Relaxed structures from a DFT study of the asymmetric 43.2° grain boundary (5 -8 4)/(-10 -2 1) (Σ35) in L12 Al3Li

They can include metastable forms and reference structures, such as a clean host or a free molecule. Learned potentials proposed many of the starting structures, and made any amorphous part.

A form of the boundary (234 Al and 78 Li atoms), relaxed in r2SCAN:
312
Lattice="8.9464 0 -0.0061 0 18.3346 0.0163 3.4827 -1.1247 31.4377" pbc="T T T"
Al 4.473 0 0
Al 6.268 2.167 0.215
Li 1.798 11.372 0.175
Al 3.575 13.558 0.344
Al 8.047 4.344 0.427
Al 0.892 6.523 0.608
Li 5.365 15.734 0.575
Al 2.69 8.725 0.769
Al 7.165 17.903 0.779
Li 8.947 1.732 1
Al 4.473 10.941 0.954
Al 6.256 13.124 1.136
Al 1.787 3.907 1.184
Li 3.579 6.091 1.388
Al 8.063 15.302 1.366
Al 5.37 8.279 1.561
Al 0.895 17.468 1.58
Li 7.13 10.474 1.704
Al 2.679 1.307 1.773
Al 8.964 12.677 1.887
Al 4.47 3.473 1.993
Li 1.801 14.886 2.115
Al 6.271 5.659 2.183
Al 8.06 7.845 2.342
Al 3.596 17.04 2.34
Al 0.898 10.061 2.484
Li 5.371 0.878 2.565
Al 2.691 12.257 2.683
Al 7.176 3.053 2.778
Al 4.49 14.408 2.941
Li 8.942 5.237 2.963
Al 1.8 7.404 3.136
Al 6.281 16.614 3.129
Li 3.591 9.604 3.201
Al 8.061 0.436 3.365
Al 5.347 11.798 3.483
Al 0.882 2.609 3.558
Al 2.699 4.808 3.716
Li 7.19 13.966 3.669
Al 4.489 6.998 3.915
Al 8.957 16.184 4.007
Al 6.25 9.142 4.091
Al 7.976 11.305 4.14
Li 1.823 0.01 4.188
Al 3.582 2.171 4.376
Al 0.942 13.613 4.388
Li 5.392 4.366 4.522
Al 2.702 15.758 4.675
Al 7.13 6.573 4.79
Li 8.958 8.773 4.797
Al 1.779 10.93 4.93
Al 4.512 17.927 4.914
Al 6.295 1.77 5.11
Al 8.071 3.976 5.361
Li 3.552 13.125 5.413
Al 5.442 15.323 5.37
Al 0.884 6.127 5.503
Al 2.709 8.34 5.552
Al 4.445 10.448 5.676
Li 7.175 17.48 5.788
Al 8.912 1.307 5.942
Li 1.792 3.501 5.978
Li 6.174 12.692 6.1
Al 3.678 5.687 6.234
Al 8.009 14.85 6.337
Al 8.91 12.218 6.438
Al 7.143 10.07 6.577
Al 0.887 17.083 6.692
Al 2.653 0.89 6.921
Al 4.388 3.098 6.892
Al 1.71 14.537 6.913
Al 8.279 7.693 7.149
Li 5.151 8.125 7.076
Li 3.789 16.496 7.122
Al 6.264 5.414 7.186
Al 5.324 0.547 7.38
Al 6.986 2.785 7.665
Li 1.533 10.082 7.662
Al 2.106 7.129 7.852
Al 9.623 2.413 8.227
Al 4.517 11.106 8.208
Li 8.817 5.134 8.308
Al 2.549 4.385 8.444
Al 7.183 11.995 8.498
Li 6.16 14.781 8.512
Al 3.514 13.696 8.658
Al 9.818 12.859 8.805
Li 7.985 -0.029 8.939
Al 8.876 15.529 8.907
Al 4.426 6.316 9.107
Li 2.489 16.492 9.28
Al 7.002 7.127 9.373
Al 5.286 17.365 9.535
Al 9.536 8.197 9.64
Al 3.479 8.925 9.608
Li 4.481 1.847 9.757
Al 6.252 9.762 9.803
Al 1.745 0.747 9.924
Al 8.871 10.722 10.178
Al 7.29 2.482 10.308
Al 2.642 11.561 10.269
Al 5.31 12.547 10.443
Li 9.904 3.477 10.616
Al 7.946 13.455 10.675
Li 6.247 5.02 10.835
Al 3.581 4.283 10.851
Al 1.76 14.32 10.881
Al 4.412 15.143 10.89
Al 7.113 16.067 11.072
Al 8.817 6.025 11.155
Li 2.539 6.834 11.207
Al 9.733 16.936 11.334
Al 5.244 7.699 11.428
Al 3.538 17.817 11.564
Al 6.244 0.339 11.715
Li 7.914 8.616 11.744
Al 1.749 9.451 11.852
Al 8.912 1.17 12
Li 4.435 10.32 12.004
Al 2.667 2.038 12.198
Al 7.067 11.243 12.196
Al 5.345 2.903 12.366
Li 9.768 12.116 12.408
Al 8.016 3.8 12.622
Al 3.504 12.982 12.579
Li 6.178 13.909 12.772
Al 1.746 4.715 12.855
Al 4.435 5.565 13.047
Al 8.876 14.766 12.966
Li 2.645 15.642 13.14
Al 7.085 6.412 13.223
Al 5.319 16.502 13.327
Al 9.764 7.305 13.417
Li 7.985 17.345 13.524
Al 3.508 8.153 13.587
Al 1.735 -0.126 13.756
Al 6.173 9.045 13.787
Li 4.436 0.751 13.941
Al 8.881 9.933 13.973
Al 2.622 10.806 14.145
Al 7.119 1.613 14.159
Al 5.299 11.694 14.324
Li 9.8 2.495 14.355
Al 7.983 12.571 14.526
Al 3.548 3.352 14.555
Al 1.73 13.439 14.72
Li 6.215 4.219 14.769
Al 4.407 14.324 14.919
Al 8.883 5.111 14.972
Al 7.094 15.192 15.126
Li 2.625 5.975 15.171
Al 9.78 16.053 15.323
Al 5.313 6.866 15.362
Li 7.994 7.733 15.538
Al 3.526 16.929 15.52
Al 6.204 -0.548 15.721
Al 10.677 8.619 15.714
Al 8.882 0.309 15.921
Li 4.414 9.505 15.903
Al 2.628 1.185 16.118
Al 7.095 10.372 16.079
Al 5.314 2.046 16.315
Li 9.783 11.263 16.27
Al 8.001 2.914 16.522
Al 3.525 12.127 16.469
Al 10.678 3.798 16.721
Li 6.193 13.019 16.672
Al 4.424 4.667 16.915
Al 8.86 13.886 16.886
Al 7.108 5.543 17.117
Li 2.608 14.742 17.086
Al 9.785 6.431 17.296
Al 5.288 15.625 17.282
Al 3.526 7.305 17.468
Li 7.972 16.487 17.5
Al 6.235 8.193 17.654
Al 10.673 17.363 17.685
Li 4.423 -0.108 17.917
Al 8.899 9.085 17.854
Al 2.643 9.933 18.024
Al 7.089 0.736 18.114
Al 5.323 10.825 18.218
Li 9.762 1.596 18.301
Al 7.972 11.673 18.394
Al 3.532 2.471 18.475
Al 10.662 12.523 18.586
Li 6.23 3.329 18.669
Al 4.391 13.437 18.819
Al 8.904 4.256 18.862
Li 2.639 5.122 19.033
Al 7.062 14.335 19.075
Al 5.34 5.995 19.245
Al 9.741 15.2 19.243
Li 7.972 6.918 19.437
Al 3.495 16.068 19.441
Al 10.659 7.787 19.589
Li 4.494 8.622 19.697
Al 6.164 16.899 19.726
Al 8.869 -0.579 19.877
Al 7.164 9.538 20.013
Al 2.675 0.302 20.107
Li 9.869 10.404 20.234
Al 3.591 11.213 20.286
Al 5.295 1.171 20.369
Al 7.996 2.095 20.551
Al 10.647 2.918 20.56
Li 6.161 12.218 20.606
Al 8.827 12.955 20.59
Al 4.462 3.783 20.766
Li 2.503 13.761 20.825
Al 7.097 4.691 20.998
Al 5.118 14.755 21.133
Al 9.766 5.677 21.173
Al 3.537 6.516 21.263
Al 10.663 16.491 21.517
Al 6.155 7.475 21.638
Li 7.927 15.391 21.684
Al 8.929 8.313 21.833
Al 2.872 9.041 21.801
Al 7.121 -0.127 21.906
Al 5.406 10.111 22.068
Li 9.919 0.746 22.161
Al 7.982 10.922 22.334
Al 3.532 1.708 22.534
Li 4.422 17.267 22.502
Al 2.59 4.379 22.636
Al 8.893 3.542 22.783
Li 6.248 2.456 22.929
Al 5.225 5.242 22.943
Al 9.858 12.853 22.997
Li 3.591 12.104 23.133
Al 7.89 6.132 23.233
Al 2.785 14.825 23.214
Al 10.302 10.109 23.589
Li 10.875 7.156 23.779
Al 5.421 14.452 23.776
Al 7.084 16.691 24.061
Li 8.618 0.741 24.32
Al 4.128 9.544 24.292
Al 6.144 11.824 24.255
Li 7.256 9.113 24.365
Al 10.698 2.701 24.528
Al 8.02 14.14 24.549
Al 9.755 16.347 24.52
Al 11.521 0.155 24.749
Al 5.264 7.168 24.864
Al 3.498 5.02 25.003
Al 4.398 2.388 25.104
Al 8.729 11.551 25.207
Li 6.233 4.546 25.341
Li 10.615 13.736 25.463
Al 3.496 15.931 25.499
Li 5.233 -0.242 25.653
Al 7.963 6.79 25.765
Al 9.699 8.898 25.889
Al 11.524 11.111 25.938
Li 8.856 4.113 26.028
Al 6.966 1.915 26.072
Al 4.337 13.262 26.08
Al 6.112 15.468 26.332
Al 7.896 -0.689 26.527
Al 10.628 6.308 26.511
Li 3.449 8.465 26.644
Al 5.277 10.664 26.651
Al 9.705 1.479 26.766
Li 7.016 12.872 26.919
Al 11.466 3.625 27.053
Al 8.826 15.067 27.065
Al 4.432 5.933 27.301
Li 10.585 17.228 27.253
Al 3.451 1.054 27.434
Al 6.158 8.095 27.35
Al 7.918 10.24 27.526
Al 9.709 12.43 27.725
Li 5.218 3.272 27.772
Al 11.526 14.629 27.883
Al 7.06 5.44 27.958
Al 4.347 16.802 28.076
Li 8.817 7.634 28.24
Al 6.127 0.623 28.312
Al 10.608 9.834 28.305
Al 7.917 2.83 28.5
Li 3.465 12.001 28.478
Al 5.231 14.184 28.663
Al 9.717 4.981 28.758
Li 7.037 16.36 28.877
Al 11.509 7.177 28.957
Al 8.812 0.198 29.101
Al 4.348 9.393 29.099
Li 10.607 2.351 29.326
Al 6.137 11.579 29.258
Al 7.938 13.765 29.448
Al 3.444 4.561 29.554
Li 5.278 6.764 29.737
Al 9.729 15.931 29.668
Al 11.513 -0.23 29.861
Al 7.037 8.958 29.88
Al 4.345 1.936 30.075
Li 8.828 11.147 30.053
Al 6.151 4.114 30.305
Al 10.621 13.331 30.257
Li 3.461 15.506 30.441
Al 7.935 6.297 30.487
Al 5.243 -0.665 30.662
Al 9.718 8.513 30.672
Al 11.516 10.715 30.833
Li 7.042 1.504 30.866
Al 4.361 12.894 31.014
Al 8.833 3.68 31.097
Al 6.14 15.07 31.226
Li 10.61 5.866 31.266
Al 3.483 8.043 31.438

A form of the boundary (246 Al and 82 Li atoms), relaxed in r2SCAN:
328
Lattice="8.9464 0 0.0015 0 18.3346 -0.0134 -3.91 4.4108 32.8294" pbc="T T T"
Al 0 0 0
Al 4.473 9.167 0
Li 1.786 2.174 0.192
Al 6.271 11.348 0.203
Al 3.561 4.353 0.381
Al 8.054 13.533 0.406
Li 5.364 6.542 0.566
Al 0.891 15.715 0.593
Al 7.159 8.733 0.765
Al 2.682 17.896 0.773
Al 4.468 1.745 0.966
Li 0.011 10.918 0.98
Al 6.265 3.929 1.152
Al 1.805 13.105 1.175
Al 8.058 6.117 1.353
Li 3.579 15.281 1.372
Al 0.895 8.297 1.545
Al 5.365 17.461 1.563
Li 7.161 1.316 1.773
Al 2.702 10.481 1.772
Al 0.006 3.49 1.943
Al 4.489 12.664 1.954
Li 1.782 5.668 2.134
Al 6.26 14.842 2.159
Al 3.588 7.852 2.331
Al 8.057 17.032 2.348
Li 5.393 10.04 2.545
Al 0.9 0.887 2.559
Al 2.68 3.055 2.751
Al 7.172 12.226 2.768
Al 4.462 5.224 2.897
Li 0.006 14.414 2.925
Al 6.26 7.411 3.081
Al 1.799 16.592 3.122
Li 3.566 0.461 3.302
Al 8.057 9.612 3.298
Al 5.394 2.629 3.5
Al 0.922 11.81 3.499
Li 7.181 4.807 3.666
Al 2.71 13.969 3.72
Al 0.017 6.974 3.891
Al 4.487 16.175 3.921
Li 1.81 9.142 4.069
Al 6.273 18.341 4.108
Al 8.062 2.198 4.341
Al 3.597 11.337 4.31
Al 0.88 4.352 4.488
Li 5.338 13.514 4.508
Al 2.661 6.51 4.657
Al 7.129 15.678 4.686
Al 4.516 8.718 4.866
Li 0.045 17.897 4.879
Al 1.765 1.805 5.236
Al 6.252 10.916 5.18
Li 3.567 3.966 5.311
Al 8.061 13.116 5.314
Al 5.361 6.093 5.39
Al 0.865 15.269 5.429
Li 7.191 8.288 5.499
Al 2.709 17.517 5.596
Al 4.494 1.37 5.76
Al 0.048 10.556 5.783
Al 6.275 3.546 5.992
Li 1.829 12.693 6.016
Al 8.031 5.649 6.226
Al 3.563 14.882 6.26
Al 0.911 7.876 6.473
Al 2.757 10.013 6.554
Li 5.345 17.066 6.602
Al 7.246 19.174 6.604
Al 1.63 5.198 7.036
Al 6.187 14.316 7.005
Li 3.522 7.373 7.057
Al 8.009 16.546 7.138
Al 5.284 9.684 7.606
Al 0.845 18.829 7.587
Al 6.226 7.123 7.715
Al 7.213 11.885 7.746
Li 1.764 16.267 7.703
Al 2.605 2.804 7.807
Li -0.392 3.104 7.757
Al -0.923 9.285 7.858
Li 4.201 12.264 7.892
Al 3.506 18.658 7.962
Al 5.627 2.187 8.228
Li 4.591 4.87 8.278
Al 1.208 11.271 8.299
Li 0.178 13.997 8.358
Al -0.922 5.652 9.018
Al 3.609 14.841 8.999
Al 1.704 6.743 9.206
Al 6.261 15.763 9.258
Al 4.341 7.508 9.581
Al -0.104 16.636 9.618
Li -1.126 19.244 9.704
Al 3.378 10.065 9.751
Al 0.716 9.174 9.925
Li 2.538 17.346 9.936
Al 5.186 18.23 9.878
Al 7.029 8.246 9.996
Al 1.613 1.58 10.075
Al 6.052 10.899 10.088
Li 4.151 2.697 10.365
Al 6.961 3.521 10.421
Al -0.314 11.874 10.368
Al 2.506 12.673 10.39
Li 0.89 4.253 10.492
Al 5.24 13.492 10.67
Al 3.393 5.333 11.021
Al -1.076 14.42 11.013
Al 1.631 15.188 11.084
Li 6.077 6.05 11.158
Al -0.08 6.921 11.373
Al 4.351 16.102 11.418
Li 2.52 7.971 11.595
Al 7.007 17.088 11.597
Al 5.159 8.826 11.79
Al 0.716 17.939 11.811
Li -1.053 9.696 12.039
Al 3.429 18.787 11.965
Al 1.621 10.557 12.097
Al 6.088 19.671 12.061
Al -0.185 2.204 12.183
Li 4.281 11.37 12.272
Al 2.493 3.074 12.488
Al 6.957 12.247 12.523
Al 5.22 3.929 12.654
Li 0.746 13.106 12.706
Al -1.035 4.777 12.84
Al 3.438 13.937 12.864
Al 1.631 5.676 13.101
Li 6.102 14.859 13.139
Al 4.303 6.563 13.302
Al -0.157 15.724 13.286
Al 6.985 7.426 13.457
Li 2.511 16.585 13.482
Al 0.729 8.306 13.702
Al 5.203 17.499 13.719
Al 3.399 9.202 13.903
Li -1.056 18.377 13.898
Al 6.094 10.061 14.108
Al 1.626 19.242 14.087
Al -0.152 10.938 14.287
Li 4.324 20.102 14.256
Al 7.001 2.63 14.421
Al 2.527 11.805 14.465
Li 0.723 3.491 14.633
Al 5.198 12.677 14.662
Al 3.411 4.363 14.849
Al -1.052 13.543 14.865
Li 6.104 5.228 15.022
Al 1.631 14.423 15.046
Al -0.169 6.101 15.226
Al 4.308 15.294 15.241
Li 2.514 6.991 15.444
Al 6.998 16.18 15.454
Al 5.205 7.858 15.631
Al 0.74 17.046 15.645
Li -1.062 8.726 15.826
Al 3.421 17.918 15.849
Al 1.617 9.619 16.034
Al 6.102 18.797 16.042
Li 4.305 10.481 16.225
Al -0.165 19.66 16.228
Al -1.952 11.361 16.417
Al 2.521 20.528 16.403
Al 5.207 3.062 16.605
Li 0.737 12.241 16.608
Al -1.06 3.925 16.792
Al 3.425 13.102 16.799
Al 1.621 4.804 16.984
Li 6.104 13.996 17.007
Al 4.302 5.676 17.189
Al -0.163 14.863 17.202
Al -1.956 6.541 17.379
Li 2.529 15.73 17.39
Al 0.734 7.428 17.592
Al 5.211 16.621 17.608
Al 3.411 8.298 17.788
Li -1.061 17.493 17.811
Al 6.094 9.178 17.969
Al 1.631 18.358 17.985
Al -0.156 10.044 18.172
Li 4.319 19.231 18.201
Al 2.515 10.916 18.369
Al -1.959 20.091 18.412
Al 5.194 11.784 18.546
Li 0.718 2.619 18.577
Al 3.416 3.479 18.746
Al -1.052 12.661 18.725
Li 6.098 4.344 18.936
Al 1.643 13.52 18.93
Al -0.161 5.223 19.114
Al 4.313 14.415 19.131
Li 2.531 6.136 19.351
Al -1.943 15.295 19.376
Al 5.199 6.997 19.548
Al 0.739 16.158 19.532
Li -1.06 7.863 19.694
Al 3.411 17.046 19.733
Al 1.604 8.784 19.969
Al 6.077 17.944 19.993
Li 4.296 9.616 20.128
Al -0.178 18.793 20.179
Al -1.915 10.475 20.31
Al 2.549 19.647 20.345
Li 0.761 11.351 20.561
Al 5.228 20.518 20.65
Al 3.421 12.165 20.736
Al -1.045 3.051 20.772
Li 6.095 13.026 20.794
Al 1.613 3.935 20.868
Al 4.326 4.782 21.023
Al -0.117 13.896 21.043
Al -1.965 5.634 21.236
Li 2.522 14.75 21.239
Al 0.692 6.619 21.415
Al 5.122 15.801 21.461
Al 3.411 7.533 21.75
Li -1.035 16.672 21.676
Al 6.118 8.302 21.82
Al 1.649 17.388 21.812
Al -0.198 9.229 22.163
Li 4.152 18.468 22.341
Al 2.536 10.049 22.444
Al -1.919 19.2 22.412
Al 5.356 10.847 22.465
Li 0.891 20.025 22.468
Al -1.009 11.823 22.745
Al -1.986 14.476 22.837
Al 3.429 21.141 22.759
Li 2.504 5.375 22.897
Al 4.326 13.547 22.908
Al -0.144 4.492 22.955
Li 6.168 3.477 23.13
Al 1.664 12.656 23.082
Al 5.146 6.086 23.215
Al 0.701 15.214 23.253
Al -1.219 6.958 23.576
Al 3.338 15.978 23.628
Al 1.433 7.88 23.834
Al 5.964 17.07 23.815
Li 4.864 8.724 24.475
Al 3.834 11.451 24.535
Li 0.451 17.851 24.555
Al -0.585 20.534 24.605
Al 1.536 4.064 24.871
Li 0.841 10.457 24.941
Al 5.965 13.437 24.975
Al 2.437 19.917 25.026
Li 3.278 6.455 25.13
Al -2.171 10.837 25.088
Al -1.184 15.599 25.118
Li 5.434 19.618 25.076
Al 4.197 3.892 25.246
Al -0.242 13.038 25.227
Al -2.967 6.175 25.695
Al -1.145 8.406 25.828
Li 1.52 15.349 25.776
Al 3.412 17.524 25.797
Al -2.204 3.547 26.23
Li -0.303 5.655 26.232
Al 2.285 12.708 26.28
Al 4.131 14.845 26.36
Al 1.479 7.84 26.574
Al -2.989 17.072 26.607
Li 3.213 10.028 26.817
Al -1.233 19.176 26.841
Al 4.994 12.166 27.051
Al 0.549 21.351 27.074
Al 2.333 5.204 27.237
Li -2.149 14.433 27.334
Al 4.177 7.453 27.405
Al -0.319 16.629 27.443
Al -3.019 9.606 27.519
Li 1.475 18.756 27.522
Al 3.277 20.916 27.598
Al -1.209 11.805 27.653
Li 4.997 4.824 27.954
Al 0.526 14.003 27.968
Al -2.087 7.043 28.147
Al 2.381 16.212 28.176
Li -0.295 9.207 28.325
Al 4.162 18.369 28.345
Al 1.445 11.385 28.523
Al -3.02 20.524 28.492
Al -1.231 4.381 28.726
Li 3.232 13.58 28.764
Al 0.556 6.547 28.912
Al 5.026 15.747 28.943
Al 2.332 8.753 29.113
Li -2.138 17.914 29.167
Al 4.12 10.912 29.335
Al -0.352 20.092 29.333
Al -3.015 13.11 29.535
Li 1.476 22.26 29.531
Al 3.243 6.129 29.711
Al -1.218 15.311 29.752
Li 5.036 8.308 29.908
Al 0.58 17.497 29.937
Al -2.129 10.495 30.065
Al 2.362 19.666 30.083
Li -0.351 12.681 30.288
Al 4.142 21.834 30.274
Al -3.015 5.689 30.485
Al 1.455 14.869 30.502
Al -1.218 7.88 30.674
Li 3.26 17.054 30.7
Al 0.553 10.058 30.879
Al 5.036 19.231 30.89
Al 2.34 12.241 31.061
Li -2.119 21.405 31.06
Al -0.323 5.26 31.271
Al 4.148 14.424 31.288
Li 1.463 7.44 31.462
Al -3.016 16.604 31.481
Al 3.237 9.617 31.659
Al -1.223 18.793 31.681
Li 5.031 11.803 31.853
Al 0.574 20.976 31.867
Al 2.36 4.825 32.06
Al -2.117 13.988 32.069
Al 4.151 7.006 32.24
Li -0.322 16.179 32.267
Al -3.012 9.189 32.428
Al 1.481 18.368 32.452
Al -1.229 11.373 32.63
Li 3.256 20.547 32.641

A form of the boundary (246 Al and 82 Li atoms), relaxed in r2SCAN:
328
Lattice="8.9464 0 0.004 0 18.3346 0.0095 -3.7934 4.4794 32.818" pbc="T T T"
Al 0 0 0
Al 4.473 9.167 0.014
Li 1.788 2.179 0.241
Al 6.267 11.349 0.204
Al 3.572 4.351 0.426
Al 8.038 13.537 0.401
Li 5.364 6.538 0.615
Al 0.891 15.716 0.587
Al 7.158 8.733 0.78
Al 2.683 17.898 0.785
Al 4.471 1.742 1.003
Li 0.002 10.921 0.982
Al 6.274 3.925 1.195
Al 1.795 13.099 1.159
Al 8.063 6.114 1.381
Li 3.573 15.285 1.358
Al 0.896 8.295 1.568
Al 5.369 17.46 1.555
Li 7.17 1.311 1.791
Al 2.694 10.481 1.778
Al 4.476 12.665 1.935
Al 0.022 3.479 1.989
Al 6.241 14.847 2.14
Li 1.783 5.655 2.162
Al 8.065 17.023 2.338
Al 3.588 7.851 2.356
Li 5.391 10.05 2.549
Al 0.913 0.877 2.586
Al 2.704 3.046 2.836
Al 7.158 12.233 2.759
Li -0.007 14.404 2.91
Al 4.458 5.21 2.976
Al 6.262 7.408 3.113
Al 1.809 16.585 3.134
Al 8.046 9.63 3.306
Li 3.57 18.77 3.329
Al 5.395 2.625 3.534
Al 0.909 11.817 3.493
Li 7.203 4.791 3.686
Al 2.701 13.966 3.695
Al 0.014 6.976 3.929
Al 4.48 16.181 3.917
Li 1.776 9.163 4.088
Al 6.298 18.308 4.112
Al 3.583 11.332 4.313
Al 8.095 2.157 4.364
Al 0.899 4.31 4.547
Li 5.312 13.507 4.49
Al 7.096 15.707 4.646
Al 2.665 6.514 4.663
Al 4.515 8.736 4.864
Li 0.053 17.879 4.877
Al 6.233 10.944 5.189
Al 1.804 1.736 5.296
Al 8.012 13.15 5.297
Al 5.358 6.1 5.445
Al 0.841 15.258 5.376
Li 7.196 8.366 5.517
Al 4.596 1.276 5.737
Li 3.561 3.885 5.738
Al 2.689 17.51 5.666
Al 0.033 10.609 5.799
Al 6.351 3.536 5.974
Li 1.787 12.734 6.016
Al 7.984 5.701 6.237
Al 3.55 14.902 6.203
Al 0.843 7.969 6.562
Al 2.747 10.01 6.574
Al 7.291 19.12 6.643
Al 1.55 5.392 6.943
Al 6.143 14.428 6.927
Li 5.207 17.126 6.866
Al 3.526 7.391 7.09
Al 7.98 16.502 7.107
Al 5.26 9.739 7.624
Al 0.836 18.617 7.627
Li -0.114 3.072 7.662
Al 6.308 7.256 7.716
Li 7.182 12.006 7.723
Li 1.705 16.057 7.686
Al 7.983 9.493 7.947
Li 4.143 12.33 7.859
Al 3.225 1.44 7.952
Al 5.802 2.278 8.199
Al 1.257 11.331 8.318
Li 5.177 4.915 8.434
Li 0.039 14.015 8.366
Al 2.561 3.951 8.814
Al 3.77 15.012 8.931
Al -0.86 5.685 9.026
Al 1.766 6.711 9.261
Al 6.388 15.682 9.293
Al 4.377 7.583 9.595
Al -0.018 16.709 9.571
Al 2.653 17.581 9.627
Li 5.289 18.309 9.632
Al 3.434 10.163 9.813
Li -1.064 19.295 9.763
Al 0.804 9.19 9.907
Al 7.089 8.263 10.024
Al 1.564 1.802 10.111
Al 6.143 10.917 10.101
Li 4.342 2.685 10.41
Al -0.219 11.88 10.42
Al 2.568 12.781 10.385
Al 7.038 3.556 10.479
Al 5.293 13.523 10.659
Li 0.773 4.403 10.814
Al 3.463 5.307 10.959
Al -0.953 14.442 11.031
Al 1.746 15.316 11.053
Li 6.13 6.099 11.194
Al 4.425 16.244 11.333
Al -0.041 6.983 11.417
Li 2.589 7.993 11.613
Al 7.071 17.151 11.553
Al 5.224 8.898 11.81
Al 0.817 18.001 11.77
Al 3.501 18.843 11.92
Li -0.973 9.724 12.062
Al 1.682 10.607 12.099
Al 6.158 19.692 12.085
Al -0.142 2.243 12.262
Li 4.33 11.441 12.27
Al 2.561 3.108 12.513
Al 7.02 12.292 12.535
Al 5.271 3.971 12.689
Li 0.834 13.177 12.701
Al 3.518 14.026 12.836
Al -1.009 4.843 12.919
Al 1.708 5.727 13.121
Li 6.168 14.925 13.103
Al 4.365 6.609 13.314
Al -0.088 15.799 13.254
Al 7.043 7.488 13.486
Li 2.583 16.641 13.476
Al 0.798 8.374 13.719
Al 5.258 17.537 13.707
Al 3.465 9.253 13.919
Li -0.993 18.413 13.897
Al 6.154 10.122 14.12
Al 1.705 19.276 14.073
Al -0.088 11.001 14.292
Li 4.382 20.142 14.278
Al 7.046 2.672 14.447
Al 2.592 11.861 14.459
Li 0.787 3.541 14.649
Al 5.255 12.737 14.655
Al 3.478 4.424 14.867
Al -0.989 13.611 14.851
Li 6.153 5.291 15.048
Al 1.701 14.477 15.034
Al 4.373 15.35 15.234
Al -0.106 6.168 15.253
Al 7.061 16.226 15.444
Li 2.578 7.05 15.453
Al 0.805 17.097 15.642
Al 5.265 7.916 15.654
Li -0.995 8.789 15.845
Al 3.479 17.965 15.842
Al 6.167 18.837 16.04
Al 1.684 9.675 16.051
Li 4.364 10.538 16.236
Al -0.104 19.717 16.229
Al 2.584 2.248 16.413
Al -1.889 11.416 16.418
Al 5.257 3.097 16.603
Li 0.789 12.276 16.596
Al -1.014 3.977 16.792
Al 3.469 13.139 16.78
Al 1.674 4.849 16.99
Li 6.148 14.025 16.986
Al 4.348 5.717 17.19
Al -0.112 14.898 17.177
Al -1.908 6.588 17.387
Li 2.575 15.764 17.378
Al 0.78 7.464 17.597
Al 5.259 16.646 17.579
Al 3.452 8.337 17.798
Li -1 17.523 17.783
Al 6.142 9.203 17.98
Al 1.675 18.39 17.965
Al -0.102 10.077 18.177
Li 4.366 19.273 18.183
Al 2.56 10.953 18.372
Al -1.893 20.142 18.384
Al 5.241 11.812 18.54
Li 0.771 2.672 18.553
Al -1.001 12.692 18.712
Al 3.448 3.538 18.758
Li 6.146 4.401 18.935
Al 1.688 13.561 18.912
Al -0.105 5.277 19.125
Al 4.355 14.44 19.112
Al -1.89 15.326 19.346
Li 2.57 6.173 19.355
Al 0.788 16.205 19.517
Al 5.241 7.015 19.578
Li -1.015 7.889 19.729
Al 3.445 17.087 19.71
Al 6.162 17.971 19.913
Al 1.635 8.788 19.995
Li 4.319 9.637 20.13
Al -0.118 18.843 20.142
Al -1.867 10.522 20.296
Al 2.592 19.706 20.318
Li 0.823 11.373 20.562
Al 5.295 20.571 20.569
Al -1.005 3.122 20.747
Al 3.471 12.207 20.732
Li 6.126 13.09 20.77
Al 1.652 3.971 20.912
Al -0.071 13.916 21.021
Al 4.336 4.813 21.062
Li 2.564 14.821 21.219
Al -1.918 5.663 21.279
Al 5.194 15.831 21.415
Al 0.728 6.57 21.498
Li -0.977 16.715 21.638
Al 3.407 7.498 21.778
Al 6.106 8.372 21.801
Al 1.69 17.507 21.872
Li 4.38 18.411 22.017
Al -0.14 9.291 22.172
Al 2.585 10.033 22.447
Al 5.372 10.934 22.411
Al -1.885 19.258 22.352
Li 0.811 20.129 22.422
Al -0.99 11.897 22.73
Al 3.589 21.012 22.72
Al -1.936 14.551 22.808
Al 4.349 13.624 22.924
Al 1.719 12.651 23.018
Li 6.217 3.519 23.069
Li -0.136 4.505 23.199
Al 2.5 5.233 23.204
Al 0.776 15.231 23.236
Al 5.171 6.105 23.26
Al -1.235 7.132 23.538
Al 3.387 16.103 23.57
Al 6.013 17.129 23.806
Al 1.383 7.802 23.901
Al 2.592 18.863 24.017
Li -0.024 17.899 24.397
Li 5.114 8.799 24.466
Al 3.896 11.483 24.513
Al -0.649 20.536 24.632
Al -2.83 13.321 24.885
Al 1.928 21.374 24.88
Li 1.01 10.484 24.973
Li 3.448 6.757 25.146
Li -2.029 10.808 25.109
Al -1.155 15.558 25.116
Al 4.317 4.197 25.205
Al -0.107 13.075 25.207
Li 5.267 19.742 25.17
Al -2.827 6.312 25.725
Al 1.627 15.423 25.742
Al -0.99 8.386 25.904
Al 3.603 17.422 25.889
Li -0.054 5.688 25.965
Al -2.138 3.694 26.188
Al 2.406 12.804 26.258
Al 4.31 14.845 26.27
Al 1.603 7.912 26.629
Al -2.831 17.112 26.595
Li 3.366 10.08 26.816
Al -1.198 19.278 26.857
Al 5.12 12.205 27.033
Li 1.592 18.929 27.093
Al 0.557 21.538 27.094
Al 2.464 5.304 27.165
Li -2.043 14.448 27.315
Al -0.205 16.714 27.386
Al 4.312 7.556 27.456
Al -2.859 9.664 27.535
Al 3.349 21.078 27.536
Al -1.08 11.87 27.643
Li 5.1 4.935 27.954
Al 0.638 14.077 27.968
Al -1.943 7.107 28.185
Al 2.488 16.3 28.169
Li -0.159 9.307 28.342
Al 4.254 18.504 28.285
Al 1.57 11.482 28.519
Al -2.942 20.657 28.467
Al -1.145 4.506 28.72
Li 3.377 13.651 28.743
Al 0.673 6.633 28.914
Al 5.139 15.838 28.903
Al 2.452 8.848 29.137
Li -2.05 18.023 29.146
Al 4.244 10.997 29.338
Al -0.242 20.189 29.297
Li 1.583 4.044 29.503
Al -2.893 13.183 29.526
Al 3.344 6.229 29.698
Al -1.109 15.406 29.719
Li 5.16 8.41 29.921
Al 0.695 17.604 29.855
Al 2.449 19.768 29.996
Al -2.005 10.581 30.073
Al 4.24 21.937 30.246
Li -0.238 12.764 30.282
Al -2.912 5.79 30.493
Al 1.565 14.963 30.476
Al -1.088 7.967 30.692
Li 3.37 17.159 30.669
Al 5.131 19.335 30.842
Al 0.677 10.149 30.897
Li -2.017 21.503 31.04
Al 2.459 12.333 31.053
Al -0.216 5.354 31.277
Al 4.257 14.519 31.263
Li 1.58 7.529 31.473
Al -2.91 16.7 31.45
Al -1.121 18.889 31.636
Al 3.358 9.715 31.673
Li 5.151 11.893 31.849
Al 0.682 21.072 31.829
Al 2.47 4.916 32.046
Al -2.005 14.081 32.052
Al 4.262 7.098 32.245
Li -0.211 16.276 32.217
Al -2.885 9.277 32.431
Al 1.581 18.463 32.405
Al -1.114 11.465 32.627
Li 3.365 20.635 32.59
